Relaxed structures from a DFT study of these cases:
- a 2-atom Ti cluster on bare tetragonal W2N(001), of the β-Mo2N type
- a single Ti adatom on bare tetragonal W2N(001), of the β-Mo2N type
- a 3-atom Ti cluster on bare tetragonal W2N(001), of the β-Mo2N type
- a 4-atom Ti cluster on bare tetragonal W2N(001), of the β-Mo2N type
- a 5-atom Ti cluster on bare tetragonal W2N(001), of the β-Mo2N type
- a 6-atom Ti cluster on bare tetragonal W2N(001), of the β-Mo2N type

They can include metastable forms and reference structures, such as a clean host or a free molecule. Learned potentials proposed many of the starting structures, and made any amorphous part.

A slab (N32TiW64), relaxed in PBEsol with the first 48 atoms held:
97
Lattice="12.1025 0 0 0 12.1025 0 0 0 24.8" pbc="T T F"
W 3.026 0 2
W 9.077 0 2
W 0 3.026 2
W 6.051 3.026 2
W 3.026 6.051 2
W 9.077 6.051 2
W 0 9.077 2
W 6.051 9.077 2
N 4.538 1.513 2.143
N 10.59 1.513 2.143
N 1.513 4.538 2.143
N 7.564 4.538 2.143
N 4.538 7.564 2.143
N 10.59 7.564 2.143
N 1.513 10.59 2.143
N 7.564 10.59 2.143
W 0 0 2.286
W 6.051 0 2.286
W 3.026 3.026 2.286
W 9.077 3.026 2.286
W 0 6.051 2.286
W 6.051 6.051 2.286
W 3.026 9.077 2.286
W 9.077 9.077 2.286
W 1.513 1.513 3.96
W 7.564 1.513 3.96
W 4.538 4.538 3.96
W 10.59 4.538 3.96
W 1.513 7.564 3.96
W 7.564 7.564 3.96
W 4.538 10.59 3.96
W 10.59 10.59 3.96
N 3.026 0 4.103
N 9.077 0 4.103
N 0 3.026 4.103
N 6.051 3.026 4.103
N 3.026 6.051 4.103
N 9.077 6.051 4.103
N 0 9.077 4.103
N 6.051 9.077 4.103
W 4.538 1.513 4.246
W 10.59 1.513 4.246
W 1.513 4.538 4.246
W 7.564 4.538 4.246
W 4.538 7.564 4.246
W 10.59 7.564 4.246
W 1.513 10.59 4.246
W 7.564 10.59 4.246
W 9.077 3.026 5.966
W 6.052 0 6.144
N 1.51 1.516 6.068
N 7.57 1.519 6.088
W 3.026 3.026 6.138
N 4.541 4.536 6.067
N 10.584 4.533 6.088
W -0.001 6.051 6.144
W 6.04 6.063 6.11
N 1.512 7.563 6.073
N 7.567 7.561 6.067
W 3.026 9.077 6.126
W 9.077 9.077 6.137
N 4.54 10.591 6.073
N 10.587 10.593 6.067
W 0.011 12.092 6.11
W 6.028 2.985 6.328
W 0.023 3.066 6.328
W 3.037 6.056 6.329
W 9.118 6.074 6.328
W 0.005 9.089 6.329
W 6.046 9.065 6.329
W 3.014 12.098 6.329
W 9.036 12.079 6.328
N 9.077 3.025 7.95
W 4.518 1.518 7.983
W 10.578 1.525 8.025
W 1.534 4.533 7.983
W 7.576 4.526 8.025
W 4.533 7.57 7.982
W 10.584 7.585 7.983
W 1.519 10.584 7.982
W 7.57 10.569 7.983
W 7.479 1.428 8.126
W 1.481 1.515 8.065
W 4.57 4.536 8.065
W 10.675 4.624 8.126
W 7.566 7.533 8.064
W 1.517 7.568 8.071
W 4.535 10.586 8.071
W 10.588 10.621 8.065
N 3.026 3.026 8.329
N 6.036 6.066 8.316
N 3.026 9.077 8.329
N 9.077 9.077 8.329
N 0.016 12.087 8.317
N 0.04 6.092 8.382
N 6.011 12.062 8.382
Ti 9.075 3.028 9.84

A slab (N32TiW64), relaxed in PBEsol with the first 48 atoms held:
97
Lattice="12.1025 0 0 0 12.1025 0 0 0 24.8" pbc="T T F"
W 3.026 0 2
W 9.077 0 2
W 0 3.026 2
W 6.051 3.026 2
W 3.026 6.051 2
W 9.077 6.051 2
W 0 9.077 2
W 6.051 9.077 2
N 4.538 1.513 2.143
N 10.59 1.513 2.143
N 1.513 4.538 2.143
N 7.564 4.538 2.143
N 4.538 7.564 2.143
N 10.59 7.564 2.143
N 1.513 10.59 2.143
N 7.564 10.59 2.143
W 0 0 2.286
W 6.051 0 2.286
W 3.026 3.026 2.286
W 9.077 3.026 2.286
W 0 6.051 2.286
W 6.051 6.051 2.286
W 3.026 9.077 2.286
W 9.077 9.077 2.286
W 1.513 1.513 3.96
W 7.564 1.513 3.96
W 4.538 4.538 3.96
W 10.59 4.538 3.96
W 1.513 7.564 3.96
W 7.564 7.564 3.96
W 4.538 10.59 3.96
W 10.59 10.59 3.96
N 3.026 0 4.103
N 9.077 0 4.103
N 0 3.026 4.103
N 6.051 3.026 4.103
N 3.026 6.051 4.103
N 9.077 6.051 4.103
N 0 9.077 4.103
N 6.051 9.077 4.103
W 4.538 1.513 4.246
W 10.59 1.513 4.246
W 1.513 4.538 4.246
W 7.564 4.538 4.246
W 4.538 7.564 4.246
W 10.59 7.564 4.246
W 1.513 10.59 4.246
W 7.564 10.59 4.246
W 6.041 0.005 6.132
W 12.084 -0.001 6.122
N 1.51 1.51 6.066
N 7.556 1.52 6.067
W 3.03 3.015 6.132
W 9.072 3.036 6.132
N 4.546 4.531 6.067
N 10.592 4.541 6.066
W 6.062 6.046 6.132
W 0.019 6.052 6.122
N 1.511 7.566 6.058
N 7.567 7.567 6.065
W 3.024 9.058 6.122
W 9.078 9.095 6.122
N 4.536 10.587 6.066
N 10.592 10.588 6.058
W 3.046 0.02 6.316
W 9.062 0.014 6.323
W 0 3.026 6.314
W 6.051 3.026 6.332
W 3.04 6.037 6.324
W 9.057 6.031 6.316
W 0 9.077 6.341
W 6.051 9.077 6.314
W 4.527 1.501 7.978
W 10.587 1.533 7.975
W 1.515 4.518 7.976
W 7.576 4.55 7.978
W 4.559 7.561 7.975
W 10.603 7.577 8.032
W 1.5 10.577 8.031
W 7.544 10.592 7.975
W 1.528 1.54 8.065
W 7.583 1.494 8.064
W 10.574 4.512 8.065
W 4.52 4.557 8.064
W 7.538 7.549 8.064
W 1.498 7.579 8.105
W 4.565 10.605 8.065
W 10.604 10.575 8.105
N 6.05 0.023 8.342
N 12.092 0.071 8.272
N 3.049 3.024 8.342
N 9.054 3.027 8.342
N 0.011 5.98 8.272
N 6.053 6.028 8.342
N 3.097 9.066 8.272
N 9.005 9.087 8.272
Ti 0 9.077 9.609

A slab (N32TiW64, net moment 0.2 μB), relaxed in r2SCAN+rVV10 with the first 48 atoms held:
97
Lattice="12.1025 0 0 0 12.1025 0 0 0 24.8" pbc="T T F"
W 3.026 0 2
W 9.077 0 2
W 0 3.026 2
W 6.051 3.026 2
W 3.026 6.051 2
W 9.077 6.051 2
W 0 9.077 2
W 6.051 9.077 2
N 4.538 1.513 2.143
N 10.59 1.513 2.143
N 1.513 4.538 2.143
N 7.564 4.538 2.143
N 4.538 7.564 2.143
N 10.59 7.564 2.143
N 1.513 10.59 2.143
N 7.564 10.59 2.143
W 0 0 2.286
W 6.051 0 2.286
W 3.026 3.026 2.286
W 9.077 3.026 2.286
W 0 6.051 2.286
W 6.051 6.051 2.286
W 3.026 9.077 2.286
W 9.077 9.077 2.286
W 1.513 1.513 3.96
W 7.564 1.513 3.96
W 4.538 4.538 3.96
W 10.59 4.538 3.96
W 1.513 7.564 3.96
W 7.564 7.564 3.96
W 4.538 10.59 3.96
W 10.59 10.59 3.96
N 3.026 0 4.103
N 9.077 0 4.103
N 0 3.026 4.103
N 6.051 3.026 4.103
N 3.026 6.051 4.103
N 9.077 6.051 4.103
N 0 9.077 4.103
N 6.051 9.077 4.103
W 4.538 1.513 4.246
W 10.59 1.513 4.246
W 1.513 4.538 4.246
W 7.564 4.538 4.246
W 4.538 7.564 4.246
W 10.59 7.564 4.246
W 1.513 10.59 4.246
W 7.564 10.59 4.246
W 9.077 3.026 5.952
W 6.053 0.002 6.15
N 1.512 1.516 6.071
N 7.576 1.525 6.097
W 3.026 3.025 6.14
N 4.541 4.537 6.071
N 10.579 4.528 6.096
W 6.037 6.066 6.106
N 1.511 7.562 6.077
N 7.568 7.564 6.071
W 3.025 9.077 6.125
W 9.076 9.077 6.14
N 4.542 10.593 6.077
N 10.588 10.592 6.071
W 0.014 12.089 6.106
W 12.1 6.049 6.15
W 6.024 2.98 6.347
W 0.026 3.07 6.347
W 3.039 6.06 6.346
W 9.121 6.078 6.346
W 0.009 9.091 6.346
W 6.042 9.062 6.346
W 3.011 12.093 6.346
W 9.032 12.075 6.346
N 9.077 3.025 7.944
W 4.515 1.52 7.986
W 10.581 1.52 8.031
W 1.536 4.53 7.986
W 7.572 4.529 8.031
W 4.532 7.57 7.989
W 10.582 7.587 7.985
W 1.519 10.583 7.989
W 7.571 10.566 7.986
W 7.468 1.417 8.145
W 1.477 1.514 8.077
W 4.572 4.535 8.076
W 10.684 4.633 8.144
W 7.565 7.528 8.076
W 1.514 7.565 8.083
W 4.535 10.586 8.084
W 10.586 10.624 8.076
N 6.032 6.069 8.332
N 3.025 9.076 8.345
N 0.017 12.083 8.332
N 3.025 3.025 8.351
N 0.045 6.096 8.415
N 9.076 9.076 8.35
N 6.004 12.055 8.414
Ti 9.075 3.025 9.845

A slab (N32TiW64), relaxed in RPBE with the first 48 atoms held:
97
Lattice="12.1025 0 0 0 12.1025 0 0 0 24.8" pbc="T T F"
W 3.026 0 2
W 9.077 0 2
W 0 3.026 2
W 6.051 3.026 2
W 3.026 6.051 2
W 9.077 6.051 2
W 0 9.077 2
W 6.051 9.077 2
N 4.538 1.513 2.143
N 10.59 1.513 2.143
N 1.513 4.538 2.143
N 7.564 4.538 2.143
N 4.538 7.564 2.143
N 10.59 7.564 2.143
N 1.513 10.59 2.143
N 7.564 10.59 2.143
W 0 0 2.286
W 6.051 0 2.286
W 3.026 3.026 2.286
W 9.077 3.026 2.286
W 0 6.051 2.286
W 6.051 6.051 2.286
W 3.026 9.077 2.286
W 9.077 9.077 2.286
W 1.513 1.513 3.96
W 7.564 1.513 3.96
W 4.538 4.538 3.96
W 10.59 4.538 3.96
W 1.513 7.564 3.96
W 7.564 7.564 3.96
W 4.538 10.59 3.96
W 10.59 10.59 3.96
N 3.026 0 4.103
N 9.077 0 4.103
N 0 3.026 4.103
N 6.051 3.026 4.103
N 3.026 6.051 4.103
N 9.077 6.051 4.103
N 0 9.077 4.103
N 6.051 9.077 4.103
W 4.538 1.513 4.246
W 10.59 1.513 4.246
W 1.513 4.538 4.246
W 7.564 4.538 4.246
W 4.538 7.564 4.246
W 10.59 7.564 4.246
W 1.513 10.59 4.246
W 7.564 10.59 4.246
W 9.077 3.026 6.045
N 1.512 1.515 6.131
N 4.54 4.537 6.131
N 1.512 7.563 6.139
N 7.566 7.563 6.131
N 4.54 10.591 6.139
N 10.588 10.591 6.131
W 6.051 0 6.221
N 7.57 1.518 6.152
W 3.026 3.026 6.216
N 10.584 4.533 6.152
W 0 6.051 6.221
W 6.042 6.061 6.184
W 3.026 9.077 6.208
W 9.077 9.077 6.216
W 0.009 12.093 6.184
W 6.029 2.988 6.416
W 0.022 3.063 6.416
W 3.037 6.058 6.417
W 9.114 6.074 6.416
W 0.007 9.088 6.416
W 6.045 9.066 6.416
W 3.014 12.096 6.417
W 9.04 12.08 6.416
W 4.522 1.518 8.098
W 10.58 1.522 8.145
N 9.077 3.026 8.061
W 1.529 4.534 8.098
W 7.574 4.529 8.145
W 4.531 7.571 8.098
W 10.585 7.58 8.097
W 1.52 10.582 8.099
W 7.569 10.573 8.097
W 7.481 1.429 8.237
W 1.484 1.513 8.17
W 4.567 4.539 8.17
W 10.673 4.622 8.237
W 7.564 7.536 8.169
W 1.516 7.567 8.18
W 4.536 10.587 8.18
W 10.59 10.618 8.17
N 3.026 3.026 8.482
N 0.04 6.091 8.547
N 6.034 6.069 8.474
N 3.026 9.077 8.493
N 9.077 9.077 8.482
N 0.018 12.085 8.475
N 6.012 12.063 8.546
Ti 9.077 3.026 9.992

A slab (N32Ti2W64), relaxed in PBEsol with the first 48 atoms held:
98
Lattice="12.1025 0 0 0 12.1025 0 0 0 24.8" pbc="T T F"
W 3.026 0 2
W 9.077 0 2
W 0 3.026 2
W 6.051 3.026 2
W 3.026 6.051 2
W 9.077 6.051 2
W 0 9.077 2
W 6.051 9.077 2
N 4.538 1.513 2.143
N 10.59 1.513 2.143
N 1.513 4.538 2.143
N 7.564 4.538 2.143
N 4.538 7.564 2.143
N 10.59 7.564 2.143
N 1.513 10.59 2.143
N 7.564 10.59 2.143
W 0 0 2.286
W 6.051 0 2.286
W 3.026 3.026 2.286
W 9.077 3.026 2.286
W 0 6.051 2.286
W 6.051 6.051 2.286
W 3.026 9.077 2.286
W 9.077 9.077 2.286
W 1.513 1.513 3.96
W 7.564 1.513 3.96
W 4.538 4.538 3.96
W 10.59 4.538 3.96
W 1.513 7.564 3.96
W 7.564 7.564 3.96
W 4.538 10.59 3.96
W 10.59 10.59 3.96
N 3.026 0 4.103
N 9.077 0 4.103
N 0 3.026 4.103
N 6.051 3.026 4.103
N 3.026 6.051 4.103
N 9.077 6.051 4.103
N 0 9.077 4.103
N 6.051 9.077 4.103
W 4.538 1.513 4.246
W 10.59 1.513 4.246
W 1.513 4.538 4.246
W 7.564 4.538 4.246
W 4.538 7.564 4.246
W 10.59 7.564 4.246
W 1.513 10.59 4.246
W 7.564 10.59 4.246
W 6.052 12.095 5.956
W 0.006 0.024 6.111
N 1.52 1.508 6.06
N 7.556 1.509 6.085
W 2.983 3.042 6.107
W 9.07 3.03 6.145
N 4.54 4.532 6.062
N 10.581 4.547 6.066
W 6.06 6.042 6.132
W 12.095 6.066 6.119
N 1.514 7.567 6.063
N 7.571 7.563 6.063
W 3.03 9.073 6.12
W 9.094 9.064 6.11
N 4.54 10.599 6.085
N 10.589 10.598 6.057
W 9.107 0.05 6.31
W 12.095 3.044 6.327
W 6.122 3.082 6.314
W 3.026 6.041 6.313
W 9.08 6.064 6.333
W 6.019 9.038 6.316
W 12.072 9.061 6.323
W 2.998 12.061 6.358
N 6.092 0.026 7.945
W 10.596 1.507 7.993
W 7.551 4.548 7.993
W 1.501 4.575 7.981
W 4.544 7.519 7.981
W 10.599 7.574 7.983
W 7.561 10.608 8.014
W 1.572 1.529 8.106
W 4.564 1.501 8.052
W 7.679 1.609 8.12
W 4.547 4.531 8.058
W 10.611 4.531 8.064
W 1.499 7.541 8.06
W 7.536 7.611 8.058
W 1.49 10.609 8.052
W 10.523 10.577 8.054
W 4.468 10.483 8.151
N 12.037 0.009 8.256
N 2.994 3.114 8.274
N 6.069 6.046 8.339
N 12.078 6.063 8.336
N 3.003 8.968 8.303
N 9.076 9.051 8.33
N 9.124 3.092 8.395
Ti 3.037 12.088 9.618
Ti 6.056 12.056 9.849

A slab (N32Ti2W64), relaxed in PBEsol with the first 48 atoms held:
98
Lattice="12.1025 0 0 0 12.1025 0 0 0 24.8" pbc="T T F"
W 3.026 0 2
W 9.077 0 2
W 0 3.026 2
W 6.051 3.026 2
W 3.026 6.051 2
W 9.077 6.051 2
W 0 9.077 2
W 6.051 9.077 2
N 4.538 1.513 2.143
N 10.59 1.513 2.143
N 1.513 4.538 2.143
N 7.564 4.538 2.143
N 4.538 7.564 2.143
N 10.59 7.564 2.143
N 1.513 10.59 2.143
N 7.564 10.59 2.143
W 0 0 2.286
W 6.051 0 2.286
W 3.026 3.026 2.286
W 9.077 3.026 2.286
W 0 6.051 2.286
W 6.051 6.051 2.286
W 3.026 9.077 2.286
W 9.077 9.077 2.286
W 1.513 1.513 3.96
W 7.564 1.513 3.96
W 4.538 4.538 3.96
W 10.59 4.538 3.96
W 1.513 7.564 3.96
W 7.564 7.564 3.96
W 4.538 10.59 3.96
W 10.59 10.59 3.96
N 3.026 0 4.103
N 9.077 0 4.103
N 0 3.026 4.103
N 6.051 3.026 4.103
N 3.026 6.051 4.103
N 9.077 6.051 4.103
N 0 9.077 4.103
N 6.051 9.077 4.103
W 4.538 1.513 4.246
W 10.59 1.513 4.246
W 1.513 4.538 4.246
W 7.564 4.538 4.246
W 4.538 7.564 4.246
W 10.59 7.564 4.246
W 1.513 10.59 4.246
W 7.564 10.59 4.246
N 1.504 1.517 6.049
N 7.602 1.557 6.077
W 3.018 3.007 6.108
N 4.529 4.529 6.054
N 10.61 4.547 6.112
W 0 6.052 6.095
W 6.001 6.077 6.096
N 1.515 7.564 6.057
N 7.543 7.564 6.051
W 3.022 9.054 6.119
W 9.076 9.081 6.117
N 4.549 10.59 6.064
N 10.585 10.593 6.052
W 0.068 12.072 6.08
W 6.042 12.097 6.124
W 6.031 2.975 6.313
W 9.089 3.074 6.292
W 3.022 6.046 6.326
W 9.07 6.112 6.306
W 6.033 9.069 6.316
W 12.099 9.084 6.302
W 3.04 12.077 6.319
W 9.001 12.063 6.301
W 0.032 3.07 6.365
W 10.61 1.422 7.95
W 4.538 1.511 7.985
W 4.58 4.558 8.047
W 7.607 4.599 7.995
W 4.533 7.553 7.973
W 7.542 7.601 8.044
W 10.597 7.622 7.956
W 1.513 10.566 7.969
W 7.555 10.576 7.972
W 10.569 10.566 8.045
W 7.434 1.351 8.085
W 1.524 1.526 8.089
W 1.507 4.543 8.053
W 1.525 7.619 8.055
W 4.504 10.569 8.062
W 10.573 4.658 8.195
N 0.007 6.153 8.238
N 0.043 12.004 8.247
N 3.093 3.028 8.27
N 6.042 6.089 8.32
N 3.041 9.064 8.34
N 9.056 9.084 8.336
N 5.964 12.008 8.386
N 8.96 4.517 9.399
Ti 12.007 2.942 9.528
Ti 9.117 2.671 9.668

A slab (N32Ti2W64, net moment 1.1 μB), relaxed in r2SCAN+rVV10 with the first 48 atoms held:
98
Lattice="12.1025 0 0 0 12.1025 0 0 0 24.8" pbc="T T F"
W 3.026 0 2
W 9.077 0 2
W 0 3.026 2
W 6.051 3.026 2
W 3.026 6.051 2
W 9.077 6.051 2
W 0 9.077 2
W 6.051 9.077 2
N 4.538 1.513 2.143
N 10.59 1.513 2.143
N 1.513 4.538 2.143
N 7.564 4.538 2.143
N 4.538 7.564 2.143
N 10.59 7.564 2.143
N 1.513 10.59 2.143
N 7.564 10.59 2.143
W 0 0 2.286
W 6.051 0 2.286
W 3.026 3.026 2.286
W 9.077 3.026 2.286
W 0 6.051 2.286
W 6.051 6.051 2.286
W 3.026 9.077 2.286
W 9.077 9.077 2.286
W 1.513 1.513 3.96
W 7.564 1.513 3.96
W 4.538 4.538 3.96
W 10.59 4.538 3.96
W 1.513 7.564 3.96
W 7.564 7.564 3.96
W 4.538 10.59 3.96
W 10.59 10.59 3.96
N 3.026 0 4.103
N 9.077 0 4.103
N 0 3.026 4.103
N 6.051 3.026 4.103
N 3.026 6.051 4.103
N 9.077 6.051 4.103
N 0 9.077 4.103
N 6.051 9.077 4.103
W 4.538 1.513 4.246
W 10.59 1.513 4.246
W 1.513 4.538 4.246
W 7.564 4.538 4.246
W 4.538 7.564 4.246
W 10.59 7.564 4.246
W 1.513 10.59 4.246
W 7.564 10.59 4.246
W 6.057 12.092 5.935
W 0.007 0.028 6.101
N 1.517 1.509 6.06
N 7.549 1.504 6.092
W 2.972 3.044 6.103
N 4.537 4.53 6.067
N 10.577 4.546 6.071
W 6.061 6.044 6.135
W 12.094 6.064 6.119
N 1.516 7.57 6.07
N 7.574 7.562 6.067
W 3.039 9.078 6.134
W 9.104 9.06 6.108
N 4.546 10.603 6.095
N 10.596 10.6 6.059
W 9.071 3.027 6.151
W 9.113 0.057 6.324
W 12.091 3.048 6.344
W 6.141 3.101 6.332
W 3.025 6.042 6.328
W 6.014 9.028 6.336
W 12.055 9.04 6.339
W 9.086 6.069 6.354
W 2.987 12.053 6.377
N 6.083 0.027 7.933
W 4.559 1.496 8.05
W 10.6 1.495 7.995
W 7.546 4.542 8.001
W 1.503 4.578 7.986
W 4.543 7.52 7.987
W 10.601 7.572 7.993
W 7.562 10.61 8.023
W 1.59 1.53 8.126
W 7.692 1.615 8.141
W 4.558 4.53 8.07
W 10.618 4.525 8.076
W 1.502 7.536 8.073
W 7.524 7.615 8.07
W 1.484 10.622 8.054
W 10.496 10.56 8.064
W 4.455 10.483 8.17
N 12.035 0.003 8.253
N 2.995 3.123 8.281
N 2.996 8.961 8.343
N 9.133 3.097 8.428
N 6.072 6.046 8.368
N 12.076 6.063 8.362
N 9.065 9.038 8.354
Ti 3.051 0.017 9.69
Ti 6.078 12.053 9.852

A slab (N32Ti2W64), relaxed in RPBE with the first 48 atoms held:
98
Lattice="12.1025 0 0 0 12.1025 0 0 0 24.8" pbc="T T F"
W 3.026 0 2
W 9.077 0 2
W 0 3.026 2
W 6.051 3.026 2
W 3.026 6.051 2
W 9.077 6.051 2
W 0 9.077 2
W 6.051 9.077 2
N 4.538 1.513 2.143
N 10.59 1.513 2.143
N 1.513 4.538 2.143
N 7.564 4.538 2.143
N 4.538 7.564 2.143
N 10.59 7.564 2.143
N 1.513 10.59 2.143
N 7.564 10.59 2.143
W 0 0 2.286
W 6.051 0 2.286
W 3.026 3.026 2.286
W 9.077 3.026 2.286
W 0 6.051 2.286
W 6.051 6.051 2.286
W 3.026 9.077 2.286
W 9.077 9.077 2.286
W 1.513 1.513 3.96
W 7.564 1.513 3.96
W 4.538 4.538 3.96
W 10.59 4.538 3.96
W 1.513 7.564 3.96
W 7.564 7.564 3.96
W 4.538 10.59 3.96
W 10.59 10.59 3.96
N 3.026 0 4.103
N 9.077 0 4.103
N 0 3.026 4.103
N 6.051 3.026 4.103
N 3.026 6.051 4.103
N 9.077 6.051 4.103
N 0 9.077 4.103
N 6.051 9.077 4.103
W 4.538 1.513 4.246
W 10.59 1.513 4.246
W 1.513 4.538 4.246
W 7.564 4.538 4.246
W 4.538 7.564 4.246
W 10.59 7.564 4.246
W 1.513 10.59 4.246
W 7.564 10.59 4.246
W 6.052 12.093 6.033
N 1.517 1.511 6.12
N 7.554 1.506 6.148
N 4.537 4.533 6.125
N 10.581 4.545 6.129
N 1.515 7.566 6.127
N 7.57 7.562 6.124
N 4.54 10.595 6.146
N 10.591 10.597 6.118
W 0.01 0.027 6.193
W 2.983 3.035 6.185
W 9.073 3.027 6.216
W 6.056 6.046 6.208
W 12.099 6.06 6.196
W 3.033 9.076 6.203
W 9.09 9.069 6.18
W 9.107 0.046 6.395
W 12.091 3.043 6.417
W 6.115 3.079 6.397
W 3.027 6.044 6.399
W 9.081 6.063 6.42
W 6.023 9.038 6.404
W 12.072 9.057 6.403
W 2.995 12.063 6.446
N 6.082 0.018 8.06
W 10.594 1.508 8.108
W 7.551 4.546 8.103
W 1.502 4.571 8.095
W 4.545 7.529 8.095
W 10.6 7.574 8.095
W 7.566 10.609 8.135
W 1.579 1.513 8.226
W 4.551 1.496 8.17
W 7.675 1.61 8.23
W 4.555 4.532 8.16
W 10.609 4.531 8.17
W 1.496 7.543 8.164
W 7.541 7.606 8.161
W 1.504 10.616 8.176
W 10.533 10.57 8.156
W 4.464 10.505 8.263
N 12.036 0.01 8.405
N 2.998 3.112 8.418
N 6.071 6.048 8.496
N 12.076 6.063 8.501
N 3.001 8.969 8.461
N 9.081 9.049 8.488
N 9.12 3.093 8.559
Ti 3.016 12.084 9.862
Ti 6.072 12.079 10.007

A slab (N32Ti3W64), relaxed in PBEsol with the first 48 atoms held:
99
Lattice="12.1025 0 0 0 12.1025 0 0 0 24.8" pbc="T T F"
W 3.026 0 2
W 9.077 0 2
W 0 3.026 2
W 6.051 3.026 2
W 3.026 6.051 2
W 9.077 6.051 2
W 0 9.077 2
W 6.051 9.077 2
N 4.538 1.513 2.143
N 10.59 1.513 2.143
N 1.513 4.538 2.143
N 7.564 4.538 2.143
N 4.538 7.564 2.143
N 10.59 7.564 2.143
N 1.513 10.59 2.143
N 7.564 10.59 2.143
W 0 0 2.286
W 6.051 0 2.286
W 3.026 3.026 2.286
W 9.077 3.026 2.286
W 0 6.051 2.286
W 6.051 6.051 2.286
W 3.026 9.077 2.286
W 9.077 9.077 2.286
W 1.513 1.513 3.96
W 7.564 1.513 3.96
W 4.538 4.538 3.96
W 10.59 4.538 3.96
W 1.513 7.564 3.96
W 7.564 7.564 3.96
W 4.538 10.59 3.96
W 10.59 10.59 3.96
N 3.026 0 4.103
N 9.077 0 4.103
N 0 3.026 4.103
N 6.051 3.026 4.103
N 3.026 6.051 4.103
N 9.077 6.051 4.103
N 0 9.077 4.103
N 6.051 9.077 4.103
W 4.538 1.513 4.246
W 10.59 1.513 4.246
W 1.513 4.538 4.246
W 7.564 4.538 4.246
W 4.538 7.564 4.246
W 10.59 7.564 4.246
W 1.513 10.59 4.246
W 7.564 10.59 4.246
W 0.001 0.011 5.974
W 6.051 12.092 5.974
N 1.516 1.505 6.081
N 7.556 1.506 6.075
W 2.995 3.043 6.102
W 9.062 3.034 6.123
N 4.539 4.532 6.058
N 10.582 4.54 6.061
W 6.062 6.043 6.124
W 12.092 6.059 6.124
N 1.512 7.571 6.058
N 7.572 7.563 6.061
W 3.056 9.059 6.102
W 9.091 9.069 6.123
N 4.536 10.598 6.081
N 10.598 10.596 6.075
W 9.076 -0.001 6.305
W 0.036 3.065 6.315
W 6.127 3.081 6.314
W 3.026 6.051 6.31
W 9.077 6.051 6.335
W 6.015 9.037 6.315
W 12.027 9.021 6.314
W 3.025 0 6.367
N 6.086 0.026 7.964
W 10.601 1.507 8.031
W 7.561 4.541 7.999
W 1.507 4.588 7.984
W 4.545 7.515 7.985
W 10.593 7.561 7.999
W 7.553 10.596 8.031
N 12.067 12.076 7.964
W 4.575 1.519 8.064
W 1.603 1.615 8.145
W 7.699 1.585 8.103
W 4.556 4.547 8.053
W 10.622 4.512 8.056
W 1.495 7.555 8.053
W 7.532 7.59 8.056
W 4.448 10.487 8.145
W 10.454 10.517 8.103
W 1.476 10.584 8.064
N 3.029 3.145 8.298
N 6.073 6.04 8.337
N 12.081 6.062 8.337
N 3.022 8.957 8.298
N 9.116 3.088 8.377
N 9.037 9.014 8.378
Ti 3.025 0 9.625
Ti 0.011 0.041 9.861
Ti 6.04 12.065 9.861

A slab (N32Ti3W64), relaxed in PBEsol with the first 48 atoms held:
99
Lattice="12.1025 0 0 0 12.1025 0 0 0 24.8" pbc="T T F"
W 3.026 0 2
W 9.077 0 2
W 0 3.026 2
W 6.051 3.026 2
W 3.026 6.051 2
W 9.077 6.051 2
W 0 9.077 2
W 6.051 9.077 2
N 4.538 1.513 2.143
N 10.59 1.513 2.143
N 1.513 4.538 2.143
N 7.564 4.538 2.143
N 4.538 7.564 2.143
N 10.59 7.564 2.143
N 1.513 10.59 2.143
N 7.564 10.59 2.143
W 0 0 2.286
W 6.051 0 2.286
W 3.026 3.026 2.286
W 9.077 3.026 2.286
W 0 6.051 2.286
W 6.051 6.051 2.286
W 3.026 9.077 2.286
W 9.077 9.077 2.286
W 1.513 1.513 3.96
W 7.564 1.513 3.96
W 4.538 4.538 3.96
W 10.59 4.538 3.96
W 1.513 7.564 3.96
W 7.564 7.564 3.96
W 4.538 10.59 3.96
W 10.59 10.59 3.96
N 3.026 0 4.103
N 9.077 0 4.103
N 0 3.026 4.103
N 6.051 3.026 4.103
N 3.026 6.051 4.103
N 9.077 6.051 4.103
N 0 9.077 4.103
N 6.051 9.077 4.103
W 4.538 1.513 4.246
W 10.59 1.513 4.246
W 1.513 4.538 4.246
W 7.564 4.538 4.246
W 4.538 7.564 4.246
W 10.59 7.564 4.246
W 1.513 10.59 4.246
W 7.564 10.59 4.246
W 9.078 9.078 5.945
W 0.015 0.015 6.078
W 6.035 0.044 6.104
N 1.513 1.513 6.055
N 7.562 1.509 6.057
W 3.02 3.02 6.107
W 9.037 3.029 6.106
N 4.536 4.536 6.06
N 10.579 4.545 6.052
W 0.044 6.034 6.104
W 6.048 6.048 6.144
N 1.509 7.562 6.057
N 7.566 7.566 6.077
W 3.029 9.037 6.106
N 4.545 10.579 6.052
N 10.59 10.59 6.088
W 3.048 -0.001 6.309
W -0.001 3.048 6.309
W 6.031 3.024 6.328
W 3.024 6.03 6.328
W 8.995 5.986 6.297
W 5.986 8.994 6.297
W 9.099 0.031 6.351
W 0.031 9.099 6.351
N 8.938 8.938 7.935
W 4.501 1.507 7.976
W 1.553 1.553 8.048
W 10.549 1.563 8.047
W 1.507 4.501 7.976
W 7.568 4.535 7.995
W 10.595 4.577 8.046
W 4.535 7.568 7.995
W 10.551 7.595 8.047
W 1.564 10.549 8.047
W 4.577 10.595 8.046
W 7.595 10.551 8.047
W 7.563 1.44 8.101
W 4.516 4.516 8.056
W 7.413 7.413 8.12
W 1.44 7.563 8.101
N 0.113 0.113 8.237
W 10.784 10.783 8.166
N 5.979 0.037 8.282
N 3.036 3.036 8.346
N 9.044 3.092 8.267
N 0.037 5.979 8.282
N 3.092 9.044 8.267
N 5.955 5.955 8.409
Ti 12.02 9.086 9.641
Ti 9.086 12.02 9.641
Ti 9.046 9.047 9.835
